Relaxed point defects in Mg2CuAlTe4 (I-4)

Each is one defect in a periodic cell, named by the atoms that it adds and removes. Nearby atoms may have rearranged, and its site needn't be the most stable one. Unless it was free, the lattice is the bulk crystal's, which may come from another functional.

One Te vacancy (Al6Cu6Mg12Te23, charge +2), relaxed in r2SCAN:
47
Lattice="3.1383 -9.4148 -6.188 3.1383 9.4148 -6.188 9.4148 -3.1383 6.188" pbc="T T T"
Mg 6.27 -3.228 -9.255
Te 4.774 -1.385 -7.777
Te 7.855 -4.887 -7.697
Te 4.696 4.894 -7.653
Te 10.979 -1.356 -7.628
Cu 6.244 -6.3 -6.261
Mg 9.391 -3.179 -6.174
Mg 3.204 -3.087 -6.234
Cu 5.876 -0.327 -5.79
Te 7.694 -7.825 -4.719
Te 4.89 -4.736 -4.698
Te 11.125 -4.729 -4.664
Te 13.94 -1.653 -4.701
Te 4.845 1.641 -4.666
Te 4.785 7.799 -4.698
Te 7.713 -1.586 -4.633
Te 11.187 1.515 -4.626
Te 7.658 4.792 -4.617
Al 6.678 -9.827 -3.51
Mg 2.682 -5.85 -3.543
Mg 9.464 -6.329 -3.088
Al 6.246 -3.139 -3.081
Al 12.495 -3.148 -3.072
Mg 3.134 0.006 -3.146
Mg 9.415 -0.014 -3.057
Al 6.305 3.13 -3.065
Mg 9.425 6.321 -3.02
Te 7.862 -4.585 -1.596
Te 1.58 1.713 -1.577
Te 11.035 -7.993 -1.521
Te 10.944 -1.755 -1.496
Te 4.694 -1.696 -1.546
Te 7.897 1.742 -1.53
Te 10.963 4.562 -1.515
Mg 6.329 0.004 -0.065
Cu 9.519 -9.375 0.009
Cu 9.359 -3.185 0.01
Cu 3.161 -3.086 -0.026
Mg 12.497 -0.004 -0.017
Cu 9.416 3.157 0.01
Mg 6.643 -5.865 0.439
Te 10.83 -4.727 1.501
Te 7.966 -1.588 1.518
Te 10.817 1.586 1.509
Al 9.422 -6.244 3.129
Al 9.416 -0.01 3.057
Mg 9.432 -3.111 6.107

One Te vacancy (Al6Cu6Mg12Te23, charge -2), loosely relaxed in r2SCAN:
47
Lattice="3.1383 -9.4148 -6.188 3.1383 9.4148 -6.188 9.4148 -3.1383 6.188" pbc="T T T"
Mg 6.327 -2.999 -9.308
Mg 6.918 2.08 -8.778
Te 4.734 4.683 -7.872
Te 10.874 -1.205 -7.809
Te 7.832 -4.726 -7.666
Te 4.9 -1.198 -7.626
Cu 6.626 0.73 -6.353
Cu 6.22 6.116 -6.326
Cu 6.305 -6.207 -6.157
Mg 9.461 -2.961 -6.194
Mg 8.663 2.502 -6.181
Mg 3.324 -3.148 -6.116
Te 7.854 -7.812 -4.812
Te 4.895 7.771 -4.834
Te 7.634 -1.467 -4.694
Te 11.06 1.559 -4.742
Te 7.681 4.719 -4.66
Te 11.134 -4.638 -4.643
Te 14.093 -1.514 -4.565
Te 4.788 1.64 -4.581
Te 4.818 -4.879 -4.508
Al 5.948 -9.03 -3.295
Mg 9.373 -6.236 -3.08
Al 6.306 -3.215 -3.125
Al 12.616 -3.093 -3.076
Mg 3.109 -0.011 -3.059
Mg 9.433 -0.017 -3.11
Al 12.541 3.059 -3.116
Al 6.225 3.242 -3.059
Mg 9.314 6.384 -3.079
Te 4.714 -1.767 -1.561
Te 7.87 1.767 -1.566
Te 10.953 4.589 -1.594
Te 11.04 -7.922 -1.51
Te 10.932 -1.77 -1.49
Te 1.569 1.755 -1.505
Te 7.648 -4.754 -1.444
Cu 9.324 -3.304 -0.051
Mg 6.339 -0.035 -0.087
Cu 9.445 -9.412 -0.015
Mg 12.535 0.058 -0.018
Cu 9.405 3.204 -0.006
Mg 12.528 6.254 0
Te 10.854 -4.751 1.511
Te 8.025 -1.594 1.513
Te 10.834 1.651 1.546
Al 9.42 0.027 3.088

One Te vacancy (Al6Cu6Mg12Te23, charge +1, atomic moments summing to 0.4 μB), loosely relaxed in r2SCAN:
47
Lattice="3.1383 -9.4148 -6.188 3.1383 9.4148 -6.188 9.4148 -3.1383 6.188" pbc="T T T"
Mg 6.262 -3.25 -9.263
Te 4.744 -1.418 -7.756
Te 7.852 -4.89 -7.694
Te 10.855 -1.303 -7.642
Te 4.764 4.992 -7.594
Cu 6.257 -6.315 -6.257
Mg 9.434 -3.176 -6.205
Mg 3.173 -3.116 -6.229
Cu 5.869 -0.347 -5.782
Te 7.649 -7.839 -4.704
Te 4.872 -4.749 -4.694
Te 13.912 -1.626 -4.686
Te 4.847 1.641 -4.675
Te 11.111 -4.749 -4.643
Te 7.711 -1.616 -4.639
Te 11.212 1.533 -4.621
Te 7.641 4.798 -4.592
Te 4.634 7.929 -4.565
Mg 2.672 -5.846 -3.484
Mg 9.412 -6.392 -3.127
Al 6.235 -3.152 -3.079
Al 12.495 -3.162 -3.072
Mg 3.142 0.011 -3.141
Mg 9.421 -0.021 -3.089
Al 6.303 3.121 -3.051
Al 12.567 3.182 -3.025
Mg 9.34 6.423 -2.966
Te 7.87 -4.593 -1.6
Te 1.576 1.707 -1.574
Te 11.022 -8.014 -1.537
Te 4.724 -1.663 -1.542
Te 10.959 -1.736 -1.496
Te 7.912 1.723 -1.541
Te 10.926 4.593 -1.544
Cu 9.468 -9.413 -0.047
Cu 9.367 -3.184 0.002
Mg 12.537 0.038 -0.046
Mg 6.31 0.066 0.004
Cu 9.415 3.167 0.008
Cu 3.189 -2.819 0.199
Mg 6.672 -5.81 0.493
Te 10.831 -4.724 1.509
Te 7.973 -1.604 1.519
Te 10.809 1.566 1.497
Al 3.99 -0.946 2.142
Al 9.417 -0.031 3.048
Mg 9.399 -3.105 6.106

One Te vacancy (Al6Cu6Mg12Te23, charge -1, atomic moments summing to 0.4 μB), loosely relaxed in r2SCAN:
47
Lattice="3.1383 -9.4148 -6.188 3.1383 9.4148 -6.188 9.4148 -3.1383 6.188" pbc="T T T"
Mg 6.307 -3.051 -9.3
Al 9.165 0.25 -9.243
Mg 6.666 2.45 -8.783
Te 4.758 4.728 -7.816
Te 7.823 -4.785 -7.675
Te 10.937 -1.293 -7.742
Te 4.889 -1.232 -7.648
Cu 6.655 0.646 -6.497
Mg 8.837 2.635 -6.314
Cu 6.247 6.195 -6.272
Mg 9.448 -3.043 -6.176
Cu 6.274 -6.231 -6.148
Mg 3.289 -3.148 -6.14
Te 7.731 -7.814 -4.682
Te 7.637 -1.463 -4.743
Te 11.056 1.548 -4.743
Te 4.887 1.623 -4.695
Te 7.692 4.695 -4.688
Te 4.902 7.836 -4.721
Te 11.143 -4.682 -4.641
Te 14.087 -1.532 -4.577
Te 4.798 -4.863 -4.511
Mg 9.374 -6.238 -3.057
Al 6.273 -3.172 -3.128
Al 12.604 -3.117 -3.083
Mg 3.145 0.012 -3.141
Mg 9.403 -0.017 -3.104
Al 12.556 3.067 -3.146
Al 6.243 3.214 -3.077
Te 4.694 -1.718 -1.561
Te 10.986 4.558 -1.576
Te 11.037 -7.945 -1.515
Te 7.644 -4.711 -1.455
Te 10.931 -1.77 -1.514
Te 1.595 1.736 -1.54
Te 7.837 1.746 -1.538
Cu 9.32 -3.265 -0.052
Cu 9.468 -9.411 0.013
Mg 0.009 -0.017 -0.014
Mg 6.266 0.004 -0.01
Mg 12.53 0.032 -0.029
Cu 9.411 3.173 -0.018
Te 10.845 -4.739 1.485
Te 8.005 -1.584 1.505
Te 10.839 1.623 1.53
Mg 6.226 -3.094 3.085
Al 9.421 0.013 3.081

One Te vacancy (Al6Cu6Mg12Te23, charge -3, atomic moments summing to 0.3 μB), loosely relaxed in r2SCAN:
47
Lattice="3.1383 -9.4148 -6.188 3.1383 9.4148 -6.188 9.4148 -3.1383 6.188" pbc="T T T"
Mg 6.314 -2.994 -9.319
Mg 6.744 2.166 -8.691
Te 4.835 4.633 -7.871
Te 10.842 -1.205 -7.839
Te 7.827 -4.718 -7.672
Te 4.894 -1.193 -7.64
Cu 6.589 0.798 -6.367
Cu 6.244 6.105 -6.287
Cu 6.313 -6.213 -6.155
Mg 9.445 -2.942 -6.192
Mg 8.659 2.401 -6.183
Mg 3.171 3.184 -6.232
Mg 3.353 -3.156 -6.145
Te 7.841 -7.82 -4.791
Te 11.075 1.592 -4.752
Te 4.883 7.787 -4.83
Te 7.601 -1.468 -4.697
Te 11.115 -4.639 -4.644
Te 14.042 -1.524 -4.621
Te 4.787 1.644 -4.557
Te 7.717 4.692 -4.646
Te 4.814 -4.886 -4.516
Al 5.866 -8.961 -3.223
Mg 9.419 0.016 -3.179
Mg 9.372 -6.243 -3.074
Al 6.339 -3.256 -3.12
Al 12.609 -3.087 -3.087
Mg 3.138 -0.035 -3.051
Al 12.593 3.051 -3.091
Al 6.239 3.246 -3.051
Mg 9.301 6.389 -3.057
Te 7.876 1.758 -1.558
Te 10.938 4.615 -1.594
Te 11.049 -7.94 -1.52
Te 4.738 -1.789 -1.546
Te 10.932 -1.731 -1.521
Te 1.58 1.741 -1.511
Te 7.682 -4.77 -1.41
Cu 9.368 -3.29 -0.053
Mg 6.339 -0.035 -0.071
Cu 9.411 -9.429 -0.036
Cu 9.406 3.219 -0.004
Mg 12.507 6.254 -0.008
Te 10.909 -4.748 1.494
Te 8.034 -1.607 1.516
Te 10.847 1.636 1.522
Al 9.434 0.017 3.08

One Mg vacancy (Al6Cu6Mg11Te24, charge -2), relaxed in r2SCAN:
47
Lattice="3.1383 -9.4148 -6.188 3.1383 9.4148 -6.188 9.4148 -3.1383 6.188" pbc="T T T"
Mg 6.277 -3.11 -9.287
Al 9.365 0.02 -9.224
Te 7.765 1.478 -7.84
Te 4.786 4.803 -7.84
Te 7.839 -4.862 -7.725
Te 4.693 -1.43 -7.705
Te 11.009 -1.427 -7.715
Cu 6.35 0.028 -6.258
Mg 9.357 3.058 -6.278
Mg 3.214 3.205 -6.283
Cu 6.209 6.249 -6.258
Mg 9.425 -3.136 -6.192
Cu 6.254 -6.218 -6.142
Mg 3.214 -3.194 -6.108
Mg 15.619 -3.069 -6.086
Cu 12.581 -0.071 -6.125
Te 7.697 -7.853 -4.654
Te 7.717 -1.543 -4.675
Te 4.864 1.561 -4.692
Te 11.141 1.602 -4.677
Te 7.694 4.714 -4.706
Te 4.866 7.838 -4.682
Te 4.814 -4.786 -4.565
Te 11.12 -4.726 -4.65
Te 14.028 -1.48 -4.532
Al 6.258 -3.175 -3.174
Mg 9.406 -6.289 -3.069
Al 12.595 -3.1 -3.146
Mg 3.136 0.01 -3.096
Mg 9.457 0.008 -3.119
Al 6.278 3.148 -3.128
Mg 9.407 6.261 -3.104
Al 12.596 3.122 -3.032
Te 10.987 -8.006 -1.5
Te 7.84 -4.552 -1.525
Te 4.717 -1.718 -1.548
Te 10.988 -1.717 -1.528
Te 1.572 1.72 -1.503
Te 7.856 1.722 -1.544
Te 10.984 4.59 -1.512
Cu 9.424 -3.144 -0.013
Mg 6.267 0.003 -0.009
Cu 9.418 3.148 -0.002
Te 10.839 -4.699 1.525
Te 8.001 -1.571 1.52
Te 10.851 1.562 1.512
Al 9.424 0.006 3.107

One Mg vacancy (Al6Cu6Mg11Te24, charge -1, atomic moments summing to 0.7 μB), relaxed in r2SCAN:
47
Lattice="3.1383 -9.4148 -6.188 3.1383 9.4148 -6.188 9.4148 -3.1383 6.188" pbc="T T T"
Mg 6.271 -3.121 -9.289
Al 9.379 0.014 -9.263
Te 7.772 1.446 -7.821
Te 4.787 4.819 -7.825
Te 7.835 -4.862 -7.72
Te 4.689 -1.439 -7.703
Te 11.012 -1.416 -7.712
Cu 6.331 0.022 -6.256
Mg 9.361 3.088 -6.285
Mg 3.209 3.193 -6.285
Cu 6.213 6.251 -6.255
Mg 9.425 -3.138 -6.201
Cu 6.247 -6.205 -6.13
Mg 3.212 -3.212 -6.109
Mg 15.61 -3.063 -6.112
Cu 12.592 -0.069 -6.119
Te 7.703 -7.84 -4.661
Te 11.125 -4.724 -4.656
Te 7.709 -1.542 -4.684
Te 4.861 1.556 -4.686
Te 11.145 1.591 -4.685
Te 7.693 4.721 -4.696
Te 4.855 7.834 -4.695
Te 4.799 -4.817 -4.524
Te 14.041 -1.469 -4.504
Al 6.25 -3.172 -3.17
Mg 9.414 -6.282 -3.068
Al 12.583 -3.104 -3.14
Mg 3.132 0.011 -3.088
Mg 9.448 0.01 -3.115
Al 6.276 3.145 -3.123
Al 12.598 3.127 -3.052
Te 10.989 -8.012 -1.503
Te 7.848 -4.54 -1.531
Te 4.715 -1.717 -1.545
Te 10.98 -1.718 -1.53
Te 1.574 1.73 -1.496
Te 7.86 1.731 -1.545
Te 10.983 4.578 -1.518
Cu 9.426 -3.141 -0.006
Mg 6.279 0.004 -0.019
Cu 9.42 3.15 -0.001
Te 10.845 -4.699 1.52
Te 8.004 -1.572 1.522
Te 10.852 1.564 1.503
Mg 6.278 -3.151 3.082
Al 9.432 0.004 3.099

One Al vacancy (Al5Cu6Mg12Te24, charge -3), relaxed in r2SCAN:
47
Lattice="3.1383 -9.4148 -6.188 3.1383 9.4148 -6.188 9.4148 -3.1383 6.188" pbc="T T T"
Mg 6.369 -3.226 -9.169
Mg 6.257 3.14 -9.191
Te 4.697 -1.443 -7.758
Te 7.877 -4.909 -7.732
Te 10.986 -1.444 -7.704
Te 7.858 1.406 -7.684
Te 4.687 4.875 -7.661
Cu 6.283 -6.166 -6.2
Mg 9.285 -3.19 -6.246
Mg 3.139 -3.13 -6.187
Cu 6.161 0.016 -6.164
Cu 12.542 0.001 -6.191
Mg 3.185 3.018 -6.111
Mg 9.349 3.252 -6.116
Te 7.694 -7.853 -4.699
Te 11.15 -4.718 -4.729
Te 13.985 -1.56 -4.652
Te 7.685 -1.54 -4.661
Te 11.112 1.562 -4.673
Te 4.867 7.835 -4.655
Te 4.808 -4.712 -4.609
Te 4.913 1.616 -4.63
Te 7.652 4.679 -4.623
Mg 9.419 -6.27 -3.164
Mg 3.225 0.085 -3.218
Mg 9.337 6.205 -3.196
Al 6.294 -9.408 -3.092
Al 12.523 -3.161 -3.115
Al 6.265 -3.093 -3.093
Al 12.534 3.117 -3.082
Mg 9.33 0.072 -2.993
Te 7.857 -4.568 -1.563
Te 10.968 -1.722 -1.559
Te 7.822 1.766 -1.569
Te 10.977 -7.993 -1.545
Te 4.701 -1.668 -1.546
Te 1.592 1.711 -1.508
Te 10.963 4.55 -1.522
Mg 6.4 0.057 -0.083
Cu 3.252 -3.153 0.021
Cu 9.408 -3.138 -0.011
Mg 0.014 -0.023 -0.009
Cu 9.418 3 -0.025
Te 10.822 -4.712 1.535
Te 8 -1.585 1.549
Te 10.887 1.56 1.56
Al 9.454 -0.015 3.089

One Al vacancy (Al5Cu6Mg12Te24, charge -2, atomic moments summing to 0.7 μB), relaxed in r2SCAN:
47
Lattice="3.1383 -9.4148 -6.188 3.1383 9.4148 -6.188 9.4148 -3.1383 6.188" pbc="T T T"
Al 9.424 0 -9.259
Mg 6.361 -3.229 -9.21
Mg 6.262 3.137 -9.207
Te 4.705 -1.438 -7.751
Te 7.86 -4.933 -7.717
Te 10.993 -1.443 -7.7
Te 7.851 1.416 -7.676
Te 4.695 4.868 -7.665
Cu 6.28 -6.185 -6.184
Mg 9.318 -3.194 -6.248
Cu 6.16 0.024 -6.163
Cu 12.544 0 -6.189
Mg 3.199 3 -6.138
Mg 9.35 3.264 -6.12
Te 7.678 -7.854 -4.676
Te 11.151 -4.715 -4.703
Te 13.985 -1.558 -4.656
Te 7.679 -1.54 -4.679
Te 11.118 1.573 -4.682
Te 4.878 7.823 -4.65
Te 4.818 -4.708 -4.622
Te 4.913 1.611 -4.599
Te 7.643 4.666 -4.588
Mg 3.203 0.069 -3.209
Mg 9.346 6.222 -3.199
Mg 9.415 -6.275 -3.144
Al 6.274 -3.102 -3.097
Al 12.531 -3.145 -3.111
Al 12.543 3.118 -3.086
Mg 9.34 0.083 -3.048
Te 7.859 -4.56 -1.56
Te 10.951 -1.712 -1.567
Te 10.976 -7.998 -1.543
Te 4.698 -1.686 -1.544
Te 1.587 1.713 -1.518
Te 7.846 1.784 -1.534
Te 10.974 4.561 -1.531
Mg 6.35 0.059 -0.072
Mg 12.549 -6.271 -0.006
Cu 3.251 -3.161 0.03
Cu 9.414 -3.138 -0.012
Mg 0.018 -0.019 -0.006
Cu 9.431 3.039 -0.014
Te 10.823 -4.711 1.528
Te 7.996 -1.576 1.521
Te 10.88 1.542 1.529
Al 9.435 -0.018 3.086

One interstitial Te atom (Al6Cu6Mg12Te25, charge -2), loosely relaxed in r2SCAN:
49
Lattice="3.1383 -9.4148 -6.188 3.1383 9.4148 -6.188 9.4148 -3.1383 6.188" pbc="T T T"
Mg 6.03 -2.938 -9.421
Al 9.36 0.027 -9.225
Mg 6.334 3.194 -9.153
Te 7.352 -4.859 -8.1
Te 10.893 -1.485 -7.67
Te 4.728 -1.385 -7.574
Te 7.829 1.431 -7.586
Te 4.747 4.909 -7.605
Mg 9.145 -3.462 -6.509
Cu 6.157 -6.251 -6.24
Mg 15.575 -3.171 -6.172
Cu 6.353 6.298 -6.086
Cu 6.239 0.041 -6.047
Mg 9.452 3.128 -6.044
Mg 3.28 3.399 -5.762
Te 7.579 -1.815 -4.889
Te 11.226 1.453 -4.672
Te 4.822 7.89 -4.67
Te 7.563 -7.834 -4.645
Te 4.783 -4.7 -4.622
Te 14.074 -1.453 -4.569
Te 4.879 1.534 -4.48
Te 7.651 4.624 -4.53
Te 10.941 -3.762 -4.12
Mg 9.898 -0.979 -3.501
Mg 9.399 -6.047 -3.35
Al 6.231 -3.114 -3.064
Al 12.551 3.067 -3.074
Mg 9.359 6.291 -3.1
Mg 3.083 -0.025 -3.014
Al 6.426 2.919 -2.766
Al 12.745 -2.781 -2.669
Te 8.284 0.899 -2.226
Te 10.868 -7.892 -1.643
Te 10.917 4.485 -1.561
Te 7.821 -4.537 -1.477
Te 1.404 1.707 -1.532
Te 4.743 -1.644 -1.429
Te 11.2 -1.513 -1.044
Cu 9.453 2.541 -0.655
Mg 6.459 0.36 -0.175
Te 7.078 3.362 -0.227
Cu 9.465 -9.447 -0.073
Mg 12.474 -6.289 0
Cu 9.386 -3.066 0.047
Te 7.88 -1.497 1.497
Te 10.605 1.727 1.477
Te 10.787 -4.713 1.562
Al 9.32 0.045 3.056

One interstitial Te atom (Al6Cu6Mg12Te25, charge -1, atomic moments summing to 0.6 μB), loosely relaxed in r2SCAN:
49
Lattice="3.1383 -9.4148 -6.188 3.1383 9.4148 -6.188 9.4148 -3.1383 6.188" pbc="T T T"
Mg 6.083 -2.948 -9.397
Al 9.359 0.03 -9.231
Mg 6.32 3.165 -9.185
Te 7.412 -4.798 -7.939
Te 10.93 -1.46 -7.691
Te 4.728 -1.39 -7.585
Te 7.813 1.42 -7.602
Te 4.762 4.9 -7.643
Mg 9.226 -3.336 -6.446
Cu 6.151 -6.253 -6.185
Mg 15.602 -3.175 -6.184
Cu 6.199 0.081 -6.045
Mg 9.393 3.11 -6.033
Mg 3.257 3.365 -5.888
Te 7.571 -1.708 -4.82
Te 11.215 1.461 -4.687
Te 4.832 7.887 -4.672
Te 7.582 -7.827 -4.645
Te 4.787 -4.687 -4.607
Te 14.035 -1.5 -4.594
Te 4.84 1.591 -4.486
Te 7.629 4.665 -4.546
Te 10.8 -3.864 -4.102
Mg 9.945 -0.903 -3.526
Mg 9.332 -6.128 -3.193
Al 12.58 3.067 -3.102
Mg 9.377 6.282 -3.111
Al 6.228 -3.109 -3.042
Mg 3.077 -0.011 -3.027
Al 6.323 3.068 -2.803
Al 12.719 -2.864 -2.746
Te 8.191 0.973 -2.236
Te 10.9 -7.919 -1.609
Te 10.958 4.481 -1.586
Te 1.436 1.721 -1.518
Te 7.766 -4.544 -1.426
Te 4.717 -1.643 -1.439
Te 11.166 -1.572 -1.114
Cu 9.58 2.465 -0.687
Te 7.239 3.289 -0.292
Cu 9.463 -9.448 -0.065
Mg 6.41 0.287 -0.146
Mg 12.489 -6.285 0.009
Cu 9.37 -3.091 0.045
Cu 3.192 -3.109 0.079
Te 10.796 -4.703 1.543
Te 7.903 -1.504 1.495
Te 10.67 1.696 1.499
Al 9.336 0.03 3.065

One interstitial Mg atom (Al6Cu6Mg13Te24, charge +1, atomic moments summing to 0.5 μB), loosely relaxed in r2SCAN:
49
Lattice="3.1383 -9.4148 -6.188 3.1383 9.4148 -6.188 9.4148 -3.1383 6.188" pbc="T T T"
Mg 6.236 -3.176 -9.297
Al 9.324 -0.036 -9.306
Te 4.705 -1.397 -7.765
Te 7.799 1.399 -7.757
Te 4.676 4.824 -7.763
Te 7.872 -4.846 -7.737
Te 10.972 -1.487 -7.741
Cu 6.225 6.236 -6.25
Cu 6.389 -6.215 -6.172
Cu 6.254 -0.015 -6.235
Mg 9.374 3.097 -6.218
Mg 9.369 -3.201 -6.102
Mg 3.224 -2.947 -6.027
Te 4.88 -4.738 -4.691
Te 11.181 -4.723 -4.701
Te 7.676 -1.545 -4.689
Te 13.95 -1.548 -4.747
Te 4.836 1.531 -4.708
Te 11.086 1.548 -4.686
Te 7.604 4.644 -4.747
Te 4.841 7.785 -4.692
Te 7.809 -7.884 -4.569
Mg 3.107 -6.282 -3.154
Mg 9.381 6.055 -3.196
Al 6.244 -3.12 -3.137
Al 12.551 -3.103 -3.135
Mg 3.112 0.027 -3.125
Mg 9.389 0.001 -3.102
Al 6.244 3.091 -3.132
Al 12.519 3.114 -3.117
Mg 9.689 -9.442 -3.031
Mg 9.461 -6.068 -3.016
Te 4.591 -1.77 -1.626
Te 10.963 -1.716 -1.56
Te 7.751 -4.545 -1.542
Te 7.827 1.716 -1.543
Te 10.964 4.51 -1.514
Te 1.74 1.68 -1.391
Te 10.97 -7.71 -1.348
Mg 6.19 -0.056 -0.215
Cu 9.397 -9.357 -0.071
Cu 9.447 -3.233 -0.15
Mg 12.529 -0.003 -0.003
Cu 9.428 3.056 0.004
Te 7.798 -1.718 1.315
Te 10.752 -4.635 1.559
Te 10.792 1.492 1.572
Al 9.484 -0.116 3.247
Mg 9.421 -3.155 6.161

One interstitial Al atom (Al7Cu6Mg12Te24, charge +3), loosely relaxed in r2SCAN:
49
Lattice="3.1383 -9.4148 -6.188 3.1383 9.4148 -6.188 9.4148 -3.1383 6.188" pbc="T T T"
Mg 6.278 -3.12 -9.279
Al 9.204 -0.045 -9.292
Mg 6.218 3.117 -9.336
Te 7.903 -4.828 -7.767
Te 10.885 -1.523 -7.756
Te 4.698 -1.399 -7.756
Te 4.715 4.84 -7.763
Te 7.767 1.409 -7.73
Cu 6.112 -5.937 -6.411
Cu 6.234 -0.027 -6.22
Mg 3.185 3.128 -6.212
Mg 9.368 3.091 -6.204
Cu 6.239 6.243 -6.24
Mg 9.293 -3.281 -5.986
Mg 3.287 -2.894 -5.956
Te 13.912 -1.545 -4.762
Te 11.174 1.54 -4.789
Te 11.2 -4.735 -4.681
Te 7.672 -1.53 -4.672
Te 4.846 1.525 -4.684
Te 7.622 4.663 -4.742
Te 4.83 7.802 -4.736
Te 4.871 -4.696 -4.61
Te 7.853 -7.91 -4.443
Mg 9.443 0.033 -3.17
Al 6.267 -3.06 -3.076
Al 12.547 -3.094 -3.119
Mg 3.166 0.036 -3.064
Al 6.278 3.079 -3.14
Al 12.548 3.078 -3.134
Mg 9.346 5.979 -3.086
Mg 9.484 -5.997 -2.978
Al 9.44 -9.397 -2.879
Te 10.976 -1.671 -1.572
Te 7.893 1.72 -1.56
Te 11.116 -7.884 -1.499
Te 7.767 -4.507 -1.468
Te 4.669 -1.713 -1.49
Te 10.991 4.464 -1.521
Te 1.615 1.702 -1.427
Cu 9.642 -3.359 -0.259
Cu 9.418 -9.417 -0.236
Mg 6.314 0.012 -0.156
Cu 9.422 3.08 -0.013
Mg 12.488 6.239 -0.005
Te 10.883 1.581 1.497
Te 10.79 -4.627 1.586
Te 7.895 -1.469 1.76
Al 9.653 0.051 3.151

Te in place of one Cu atom (Al6Cu5Mg12Te25, charge +3), loosely relaxed in r2SCAN:
48
Lattice="3.1383 -9.4148 -6.188 3.1383 9.4148 -6.188 9.4148 -3.1383 6.188" pbc="T T T"
Mg 6.401 -3.24 -9.411
Te 4.553 -1.611 -7.908
Te 8.024 1.648 -7.92
Te 7.809 -4.876 -7.684
Te 11.007 -1.394 -7.711
Te 4.714 4.891 -7.703
Mg 9.514 -3.216 -6.298
Cu 6.274 -6.316 -6.19
Te 6.283 0.018 -6.196
Cu 6.265 6.283 -6.183
Te 7.712 -7.824 -4.694
Te 11.141 -4.756 -4.681
Te 4.889 -4.733 -4.694
Te 13.961 -1.559 -4.711
Te 11.172 1.535 -4.66
Te 7.673 4.746 -4.656
Te 4.856 7.863 -4.705
Te 4.641 1.727 -4.465
Te 7.903 -1.765 -4.45
Al 6.378 -9.491 -3.2
Mg 3.009 -6.166 -3.202
Al 12.461 -3.049 -3.211
Mg 9.415 -6.297 -3.093
Al 12.533 3.149 -3.084
Al 6.182 -3.244 -2.984
Mg 3.001 -0.127 -2.964
Mg 9.53 0.097 -2.98
Al 6.372 3.223 -2.998
Te 10.975 -8.007 -1.549
Te 7.875 -4.577 -1.51
Te 10.97 -1.777 -1.494
Te 4.704 -1.73 -1.487
Te 1.565 1.742 -1.51
Te 7.852 1.711 -1.495
Te 10.962 4.555 -1.533
Mg 12.457 0.09 -0.107
Cu 9.433 -9.395 -0.029
Cu 9.385 -3.158 0.021
Mg 6.299 -0.02 0.027
Cu 9.431 3.137 -0.027
Mg 12.456 -6.372 0.096
Mg 6.364 -6.194 0.154
Te 10.802 -4.707 1.518
Te 8.013 -1.585 1.521
Te 10.805 1.59 1.52
Mg 6.301 -3.12 3.096
Al 9.413 -0.013 3.086
Mg 9.396 -3.14 6.147

Te in place of one Cu atom (Al6Cu5Mg12Te25, charge +1), loosely relaxed in r2SCAN:
48
Lattice="3.1383 -9.4148 -6.188 3.1383 9.4148 -6.188 9.4148 -3.1383 6.188" pbc="T T T"
Mg 6.433 -3.138 -9.444
Te 4.507 -1.648 -7.989
Te 11.067 -1.38 -7.83
Te 7.903 1.353 -7.817
Te 4.772 4.857 -7.775
Te 7.824 -4.767 -7.687
Mg 9.514 -3.072 -6.348
Cu 6.296 -6.263 -6.209
Mg 15.65 -3.147 -6.19
Mg 9.388 3.023 -6.225
Mg 3.104 -3.187 -6.104
Te 5.576 -0.468 -5.56
Te 7.785 -7.785 -4.755
Te 4.938 7.891 -4.762
Te 4.906 -4.727 -4.67
Te 11.107 -4.665 -4.735
Te 13.976 -1.521 -4.693
Te 11.168 1.532 -4.689
Te 7.718 4.698 -4.714
Te 7.915 -1.77 -4.436
Te 4.479 1.894 -4.336
Al 6.362 -9.339 -3.2
Al 12.483 -3.038 -3.213
Mg 3.22 -6.324 -3.108
Mg 9.445 -6.257 -3.111
Al 6.29 -3.281 -2.981
Mg 9.514 0.096 -3.02
Al 6.34 3.279 -3.024
Mg 3.046 -0.095 -2.94
Te 10.984 4.548 -1.559
Te 10.98 -7.981 -1.54
Te 4.769 -1.746 -1.502
Te 10.986 -1.742 -1.5
Te 1.533 1.744 -1.453
Te 7.855 1.753 -1.539
Te 7.887 -4.645 -1.435
Cu 9.433 -9.417 -0.056
Mg 12.475 0.142 -0.133
Cu 3.16 -3.157 -0.032
Cu 9.417 -3.154 0.018
Mg 6.336 -0.004 -0.006
Cu 9.413 3.182 -0.025
Te 10.829 -4.692 1.538
Te 8.063 -1.547 1.508
Te 10.817 1.638 1.511
Mg 6.334 -3.143 3.02
Al 9.42 -6.29 3.071
Al 9.441 0.025 3.112

Te in place of one Cu atom (Al6Cu5Mg12Te25, charge +2, atomic moments summing to 0.6 μB), loosely relaxed in r2SCAN:
48
Lattice="3.1383 -9.4148 -6.188 3.1383 9.4148 -6.188 9.4148 -3.1383 6.188" pbc="T T T"
Mg 6.418 -3.206 -9.461
Te 4.521 -1.653 -8.02
Te 11.032 -1.389 -7.777
Te 7.891 1.47 -7.806
Te 7.802 -4.81 -7.682
Te 4.748 4.888 -7.749
Mg 9.533 -3.162 -6.333
Cu 6.277 -6.269 -6.184
Mg 9.421 3.098 -6.106
Te 5.879 -0.35 -5.8
Te 7.697 -7.799 -4.686
Te 4.9 -4.691 -4.676
Te 11.126 -4.729 -4.719
Te 13.973 -1.539 -4.715
Te 11.182 1.535 -4.667
Te 7.696 4.739 -4.683
Te 4.902 7.871 -4.748
Te 8.015 -1.783 -4.406
Te 4.576 1.843 -4.41
Al 6.318 -9.426 -3.163
Mg 3.115 -6.24 -3.158
Al 12.469 -3.047 -3.235
Mg 9.422 -6.274 -3.099
Al 6.283 -3.248 -2.98
Mg 9.55 0.121 -2.954
Al 6.355 3.273 -3
Mg 3.024 -0.059 -2.949
Te 10.965 -8.006 -1.556
Te 10.974 4.553 -1.56
Te 10.999 -1.772 -1.491
Te 4.752 -1.714 -1.525
Te 7.833 1.737 -1.503
Te 1.54 1.759 -1.472
Te 7.873 -4.632 -1.446
Mg 12.479 0.117 -0.138
Cu 9.424 -9.413 -0.047
Mg 12.485 -6.348 0.041
Cu 9.403 -3.162 0.017
Cu 3.166 -3.132 -0.042
Mg 6.285 0.004 0.036
Cu 9.435 3.152 -0.04
Mg 12.521 6.266 -0.03
Te 10.849 -4.684 1.52
Te 8.035 -1.561 1.5
Te 10.814 1.597 1.497
Mg 6.323 -3.123 3.049
Al 9.425 -6.26 3.073
Al 9.424 0.005 3.089
